Relaxed surfaces of MnMoN2 (P63/mmc)

Miller indices refer to the conventional cell with roughly a = 2.9 Å, c = 10.8 Å. A slab's termination, or an adsorbate's site, needn't be the most stable one. Unless it was free, the lattice is the bulk crystal's, which may come from another functional.

A (0001) slab (8 Mn, 8 Mo and 16 N atoms), relaxed in r2SCAN with the first 12 atoms held:
32
Lattice="5.0727 0 0 0 5.847 0 0 0 25.3421" pbc="T T F"
N 3.38 0.007 11.269
N 0.843 1.455 11.269
N 3.38 2.93 11.269
N 0.843 4.378 11.269
Mn 2.536 1.524 12.671
Mn 0 2.861 12.671
Mn 2.536 4.448 12.671
Mn 0 5.785 12.671
N 1.693 0.007 14.073
N 4.229 1.455 14.073
N 1.693 2.93 14.073
N 4.229 4.378 14.073
Mn 0.005 2.804 7.574
Mn 2.542 4.504 7.574
N 3.392 2.95 8.694
N 0.855 4.359 8.694
N 0.837 1.469 8.751
N 3.373 5.84 8.751
Mo 1.678 0.013 9.959
Mo 4.215 1.449 9.959
Mo 1.696 2.91 9.985
Mo 4.232 4.399 9.985
Mo 0.84 1.475 15.358
Mo 3.394 2.936 15.383
Mo 0.858 4.373 15.383
Mo 3.377 5.833 15.358
N 1.681 0.027 16.648
N 4.217 1.435 16.648
N 1.7 2.916 16.591
N 4.236 4.393 16.591
Mn 2.531 1.581 17.768
Mn 5.067 5.728 17.768

A (0001) slab (8 Mn, 8 Mo and 16 N atoms), relaxed in r2SCAN with the first 16 atoms held:
32
Lattice="5.0727 0 0 0 5.847 0 0 0 23.9397" pbc="T T F"
N 1.693 0.007 9.866
N 4.229 1.455 9.866
N 1.693 2.93 9.866
N 4.229 4.378 9.866
Mn 2.536 1.524 11.269
Mn 0 2.861 11.269
Mn 2.536 4.448 11.269
Mn 0 5.785 11.269
N 3.38 0.007 12.671
N 0.843 1.455 12.671
N 3.38 2.93 12.671
N 0.843 4.378 12.671
Mo 4.225 1.463 13.959
Mo 1.689 2.922 13.959
Mo 4.225 4.387 13.959
Mo 1.689 5.845 13.959
N 1.571 0.001 7.445
N 4.107 1.46 7.445
N 1.571 2.925 7.445
N 4.107 4.384 7.445
Mo 3.355 -0.001 8.508
Mo 0.818 1.462 8.508
Mo 3.355 2.923 8.508
Mo 0.818 4.386 8.508
N 3.376 0.02 15.265
N 0.84 1.442 15.265
N 3.376 2.943 15.265
N 0.84 4.366 15.265
Mn 2.547 1.527 16.586
Mn 0.011 2.858 16.586
Mn 2.547 4.45 16.586
Mn 0.011 5.782 16.586

A (10-13) slab (40 Mn, 40 Mo and 80 N atoms, net moment 0.3 μB), relaxed in r2SCAN with the first 52 atoms held:
160
Lattice="5.847 0 0 0 26.3606 0 0 0 24.935" pbc="T T F"
Mo 1.463 6.101 10.571
Mo 4.387 6.101 10.571
Mo 2.922 19.282 10.571
Mo 5.845 19.282 10.571
N 0.007 10.91 10.859
N 2.93 10.91 10.859
N 1.455 24.09 10.859
N 4.378 24.09 10.859
Mn 2.861 8.788 11.432
Mn 5.785 8.788 11.432
Mn 1.524 21.968 11.432
Mn 4.448 21.968 11.432
N 0.007 6.665 12.005
N 2.93 6.665 12.005
N 1.455 19.845 12.005
N 4.378 19.845 12.005
Mo 1.463 11.474 12.293
Mo 4.387 11.474 12.293
N 0.007 13.014 12.346
N 2.93 13.014 12.346
Mo 2.922 24.654 12.293
Mo 5.845 24.654 12.293
N 1.455 26.194 12.346
N 4.378 26.194 12.346
Mn 2.861 1.465 12.467
Mn 5.785 1.465 12.467
Mn 1.524 14.646 12.467
Mn 4.448 14.646 12.467
N 1.455 3.097 12.589
N 4.378 3.097 12.589
Mo 2.922 4.637 12.642
Mo 5.845 4.637 12.642
N 0.007 16.278 12.589
N 2.93 16.278 12.589
Mo 1.463 17.817 12.642
Mo 4.387 17.817 12.642
N 1.455 9.446 12.93
N 4.378 9.446 12.93
N 0.007 22.626 12.93
N 2.93 22.626 12.93
Mn 1.524 7.323 13.503
Mn 4.448 7.323 13.503
Mn 2.861 20.504 13.503
Mn 5.785 20.504 13.503
N 1.455 5.201 14.076
N 4.378 5.201 14.076
N 0.007 18.381 14.076
N 2.93 18.381 14.076
Mo 2.922 10.01 14.364
Mo 5.845 10.01 14.364
Mo 1.463 23.19 14.364
Mo 4.387 23.19 14.364
Mn 1.537 24.925 7.532
Mn 4.457 24.934 7.525
N 5.766 9.435 7.95
N 2.843 9.436 7.95
N 1.42 22.939 8.121
N 4.344 22.939 8.122
N 1.494 2.833 8.23
N 4.421 2.824 8.206
Mn 2.872 4.587 8.24
Mn 5.792 4.58 8.238
N 0.037 16.053 8.198
N 2.96 16.053 8.198
Mn 1.518 17.652 8.232
Mn 4.441 17.653 8.232
Mo 0.023 1.353 8.319
Mo 2.945 1.353 8.321
N 1.454 6.192 8.4
N 4.378 6.191 8.4
Mo 1.47 14.54 8.392
Mo 4.394 14.54 8.392
N 2.908 19.366 8.428
N 5.832 19.366 8.428
Mn 1.39 10.57 8.608
Mn 4.314 10.57 8.609
Mo 1.449 20.875 8.64
Mo 4.373 20.875 8.641
Mo 2.903 7.724 8.671
Mo 5.827 7.723 8.671
N 1.461 12.569 8.746
N 4.384 12.569 8.746
N 0.024 25.641 8.792
N 2.95 25.642 8.794
Mn 2.886 23.399 9.349
Mn 5.808 23.399 9.351
N 1.421 8.112 10.095
N 4.345 8.112 10.095
N 0.005 21.329 10.061
N 2.928 21.33 10.061
Mo 2.922 12.917 10.224
Mo 5.845 12.917 10.224
Mo 1.477 26.128 10.246
Mo 4.401 26.126 10.248
N 0.025 1.312 10.327
N 2.95 1.312 10.325
Mn 4.438 3.039 10.35
Mn 2.865 16.179 10.344
Mn 5.789 16.179 10.344
Mn 1.511 3.051 10.354
N 1.451 14.5 10.367
N 4.375 14.5 10.367
N 0.005 4.575 10.48
N 2.927 4.574 10.48
N 1.457 17.759 10.497
N 4.38 17.759 10.497
N 0.005 24.713 14.438
N 2.928 24.713 14.438
N 1.457 11.536 14.455
N 4.382 11.537 14.455
N 0.011 1.611 14.568
N 2.934 1.611 14.568
Mn 2.871 13.072 14.585
Mn 5.797 13.06 14.581
N 1.437 14.799 14.608
N 4.359 14.799 14.61
Mn 1.52 26.293 14.591
Mn 4.444 26.292 14.591
Mo 1.463 3.194 14.711
Mo 4.387 3.194 14.711
Mo 2.908 16.345 14.687
Mo 5.832 16.343 14.689
N 0.04 7.999 14.84
N 2.963 7.999 14.84
N 1.457 21.143 14.874
N 4.381 21.142 14.874
Mn 1.501 19.073 15.584
Mn 4.423 19.073 15.585
N 1.437 16.831 16.143
N 4.359 16.83 16.14
N 0.001 3.542 16.189
N 2.924 3.542 16.189
Mn 0.072 5.541 16.327
Mn 2.995 5.541 16.326
Mo 1.482 8.388 16.264
Mo 4.405 8.387 16.264
Mo 0.013 21.597 16.295
Mo 2.936 21.597 16.294
Mo 2.915 1.571 16.543
Mo 5.838 1.571 16.543
N 0.008 9.919 16.535
N 2.931 9.92 16.535
N 1.477 23.106 16.507
N 4.4 23.106 16.507
Mo 1.439 14.758 16.616
Mo 4.364 14.758 16.614
N 1.425 0.058 16.737
N 4.348 0.058 16.737
Mn 1.517 11.531 16.697
Mn 4.436 11.524 16.695
N 2.888 13.287 16.729
N 5.815 13.278 16.705
Mn 2.868 24.819 16.703
Mn 5.791 24.819 16.703
N 0.042 19.532 16.814
N 2.964 19.533 16.813
N 1.543 6.676 16.985
N 4.466 6.675 16.985
Mn 2.851 17.538 17.41
Mn 5.772 17.546 17.403

A (10-10) slab (24 Mn, 24 Mo and 48 N atoms), relaxed in r2SCAN with the first 52 atoms held:
96
Lattice="5.847 0 0 0 10.7621 0 0 0 30.6389" pbc="T T F"
Mn 1.524 0 11.515
Mn 4.448 0 11.515
Mn 1.524 5.381 11.515
Mn 4.448 5.381 11.515
N 0.007 1.402 12.358
N 2.93 1.402 12.358
N 0.007 3.979 12.358
N 2.93 3.979 12.358
Mo 2.922 8.072 12.363
Mo 5.845 8.072 12.363
Mo 1.463 2.691 13.204
Mo 4.387 2.691 13.204
N 1.455 6.783 13.208
N 4.378 6.783 13.208
N 1.455 9.36 13.208
N 4.378 9.36 13.208
Mn 2.861 0 14.051
Mn 5.785 0 14.051
Mn 2.861 5.381 14.051
Mn 5.785 5.381 14.051
N 1.455 1.402 14.895
N 4.378 1.402 14.895
N 1.455 3.979 14.895
N 4.378 3.979 14.895
Mo 1.463 8.072 14.899
Mo 4.387 8.072 14.899
Mo 2.922 2.691 15.74
Mo 5.845 2.691 15.74
N 0.007 6.783 15.744
N 2.93 6.783 15.744
N 0.007 9.36 15.744
N 2.93 9.36 15.744
Mn 1.524 0 16.588
Mn 4.448 0 16.588
Mn 1.524 5.381 16.588
Mn 4.448 5.381 16.588
N 0.007 1.402 17.431
N 2.93 1.402 17.431
N 0.007 3.979 17.431
N 2.93 3.979 17.431
Mo 2.922 8.072 17.435
Mo 5.845 8.072 17.435
Mo 1.463 2.691 18.276
Mo 4.387 2.691 18.276
N 1.455 6.783 18.281
N 4.378 6.783 18.281
N 1.455 9.36 18.281
N 4.378 9.36 18.281
Mn 2.861 0 19.124
Mn 5.785 0 19.124
Mn 2.861 5.381 19.124
Mn 5.785 5.381 19.124
Mo 2.921 8.072 7.493
Mo 5.845 8.072 7.493
N 1.459 6.779 8.198
N 4.383 6.779 8.198
N 1.459 9.364 8.198
N 4.383 9.364 8.198
Mn 2.89 0.068 8.97
Mn 5.813 0.068 8.97
Mn 2.89 5.313 8.97
Mn 5.813 5.313 8.97
N 1.466 1.347 9.855
N 4.39 1.347 9.855
N 1.466 4.034 9.855
N 4.39 4.034 9.855
Mo 1.46 8.072 9.875
Mo 4.384 8.072 9.875
Mo 2.919 2.691 10.621
Mo 5.843 2.691 10.621
N 2.921 6.793 10.695
N 5.844 6.793 10.695
N 2.921 9.35 10.695
N 5.844 9.35 10.695
N 1.465 1.412 19.944
N 4.388 1.412 19.944
N 1.465 3.969 19.944
N 4.388 3.969 19.944
Mo 1.466 8.072 20.018
Mo 4.389 8.072 20.018
Mo 0.002 2.691 20.764
Mo 2.925 2.691 20.764
N 2.919 6.728 20.784
N 5.842 6.728 20.784
N 2.919 9.415 20.784
N 5.842 9.415 20.784
Mn 1.495 5.449 21.669
Mn 4.419 5.449 21.669
Mn 1.495 10.694 21.669
Mn 4.419 10.694 21.669
N 0.003 1.398 22.441
N 2.926 1.398 22.441
N 0.003 3.983 22.441
N 2.926 3.983 22.441
Mo 1.464 2.691 23.145
Mo 4.387 2.691 23.145

A (10-12) slab (24 Mn, 24 Mo and 48 N atoms), relaxed in r2SCAN with the first 36 atoms held:
96
Lattice="5.847 0 0 0 11.8977 0 0 0 27.7923" pbc="T T F"
Mo 1.463 0.632 11.325
Mo 4.387 0.632 11.325
N 0.007 7.745 11.879
N 2.93 7.745 11.879
N 1.455 10.644 12.306
N 4.378 10.644 12.306
Mo 2.922 5.858 12.859
Mo 5.845 5.858 12.859
N 1.455 4.333 13.074
N 4.378 4.333 13.074
Mn 2.861 2.705 13.239
Mn 5.785 2.705 13.239
Mn 1.524 8.654 13.239
Mn 4.448 8.654 13.239
N 1.455 1.077 13.404
N 4.378 1.077 13.404
Mo 2.922 11.449 13.62
Mo 5.845 11.449 13.62
N 1.455 6.663 14.173
N 4.378 6.663 14.173
N 0.007 9.563 14.6
N 2.93 9.563 14.6
Mo 1.463 4.777 15.153
Mo 4.387 4.777 15.153
N 0.007 3.251 15.369
N 2.93 3.251 15.369
Mn 1.524 1.623 15.533
Mn 4.448 1.623 15.533
Mn 2.861 7.572 15.533
Mn 5.785 7.572 15.533
N 0.007 11.893 15.698
N 2.93 11.893 15.698
Mo 1.463 10.367 15.914
Mo 4.387 10.367 15.914
N 0.007 5.582 16.467
N 2.93 5.582 16.467
N 2.423 9.819 7.528
N 5.347 9.819 7.528
N 1.519 0.976 7.921
N 4.442 0.976 7.921
Mn 0.936 11.051 7.987
Mn 3.859 11.051 7.988
N 1.391 6.64 8.461
N 4.314 6.64 8.461
Mo 2.784 8.218 8.46
Mo 5.708 8.218 8.46
Mn 2.875 5.031 8.576
Mn 5.798 5.031 8.576
N 1.492 3.369 8.986
N 4.415 3.369 8.986
Mo 0.028 1.769 9.063
Mo 2.951 1.769 9.063
N 1.323 8.809 9.805
N 4.246 8.809 9.805
N 0.051 11.785 10.008
N 2.974 11.785 10.008
Mo 1.42 6.918 10.608
Mo 4.344 6.918 10.608
N 2.886 5.391 10.786
N 5.809 5.391 10.786
Mn 1.506 3.792 10.902
Mn 4.43 3.792 10.902
Mn 2.815 9.867 10.851
Mn 5.739 9.867 10.851
N 0.031 2.184 11.147
N 2.955 2.184 11.147
N 1.454 8.481 16.872
N 4.377 8.481 16.872
Mo -0.001 3.704 17.453
Mo 2.923 3.704 17.454
N 1.458 2.166 17.622
N 4.381 2.166 17.622
Mn 1.514 6.464 17.815
Mn 4.438 6.464 17.815
Mn 2.855 0.481 17.889
Mn 5.778 0.481 17.889
N 1.451 10.784 18.006
N 4.374 10.784 18.006
Mo 2.916 9.268 18.191
Mo 5.84 9.267 18.191
N 1.466 4.441 18.856
N 4.389 4.441 18.856
N 0 7.312 19.109
N 2.924 7.312 19.109
Mo 1.48 2.431 19.609
Mo 4.404 2.431 19.609
N 0.064 0.984 20.009
N 2.988 0.984 20.009
Mn 2.845 5.287 20.085
Mn 5.769 5.287 20.085
Mn 1.516 11.305 20.211
Mn 4.439 11.305 20.211
N 2.909 9.614 20.281
N 5.833 9.614 20.281
Mo 1.459 8.133 20.353
Mo 4.382 8.133 20.353

A (10-14) slab (24 Mn, 24 Mo and 48 N atoms), relaxed in r2SCAN with the first 36 atoms held:
96
Lattice="5.847 0 0 0 14.7902 0 0 0 25.6534" pbc="T T F"
Mn 1.524 5.655 10.981
Mn 4.448 5.655 10.981
Mn 1.524 13.05 10.981
Mn 4.448 13.05 10.981
N 0.007 7.254 11.33
N 2.93 7.254 11.33
N 1.455 10.869 11.251
N 4.378 10.869 11.251
Mo 1.463 8.771 11.598
Mo 4.387 8.771 11.598
Mo 2.922 0.799 12.21
Mo 5.845 0.799 12.21
N 1.455 2.317 12.478
N 4.378 2.317 12.478
N 0.007 13.492 12.557
N 2.93 13.492 12.557
Mn 2.861 3.916 12.827
Mn 5.785 3.916 12.827
Mn 2.861 11.311 12.827
Mn 5.785 11.311 12.827
N 0.007 9.129 13.097
N 2.93 9.129 13.097
N 1.455 5.514 13.175
N 4.378 5.514 13.175
Mo 2.922 7.032 13.444
Mo 5.845 7.032 13.444
Mo 1.463 13.85 14.055
Mo 4.387 13.85 14.055
N 0.007 0.577 14.324
N 2.93 0.577 14.324
N 1.455 11.753 14.402
N 4.378 11.753 14.402
Mn 1.524 2.176 14.672
Mn 4.448 2.176 14.672
Mn 1.524 9.571 14.672
Mn 4.448 9.571 14.672
Mn 1.48 9.751 7.334
Mn 1.53 1.834 7.556
N 0.042 11.065 7.654
N 2.885 11.07 7.652
N 4.37 14.267 7.838
N 1.456 14.537 7.829
Mo 4.388 12.374 8.115
Mo 1.464 12.515 8.151
Mo 0.027 4.344 8.708
Mo 2.911 4.38 8.733
N 4.354 5.832 8.762
N 1.421 5.853 8.799
N 0.031 2.273 8.886
N 2.922 2.294 8.894
Mn 2.974 0.116 9.035
Mn 5.77 0.109 9.033
Mn 2.888 7.417 9.069
Mn 5.767 7.377 9.073
N 1.461 9.003 9.385
N 4.388 8.997 9.495
N 0.022 12.627 9.613
N 2.952 12.62 9.61
Mo 2.932 10.506 9.757
Mo 5.84 10.506 9.756
Mo 4.397 2.534 10.357
Mo 1.471 2.553 10.403
N 4.381 0.439 10.649
N 1.467 0.459 10.684
N 0.007 4.065 10.695
N 2.951 4.064 10.716
N 0.028 3.767 14.938
N 2.931 3.766 14.958
N 1.457 7.392 15.005
N 4.39 7.372 14.969
Mo 1.474 5.297 15.296
Mo 4.395 5.278 15.25
Mo 0.009 12.115 15.896
Mo 2.917 12.115 15.898
N 0.028 10.001 16.043
N 2.945 9.995 16.041
N 1.464 13.624 16.159
N 4.384 13.618 16.269
Mn 5.812 0.414 16.584
Mn 2.843 0.454 16.581
Mn 0.051 7.715 16.619
Mn 2.846 7.722 16.621
N 5.845 5.538 16.759
N 2.955 5.558 16.768
N 1.43 1.999 16.891
N 4.344 1.978 16.855
Mo 2.951 3.487 16.946
Mo 5.834 3.451 16.92
Mo 4.388 10.106 17.503
Mo 1.465 10.248 17.539
N 4.38 8.084 17.825
N 1.446 8.355 17.816
N 2.966 11.556 18
N 5.808 11.552 18.002
Mn 4.453 5.997 18.097
Mn 4.403 12.87 18.319
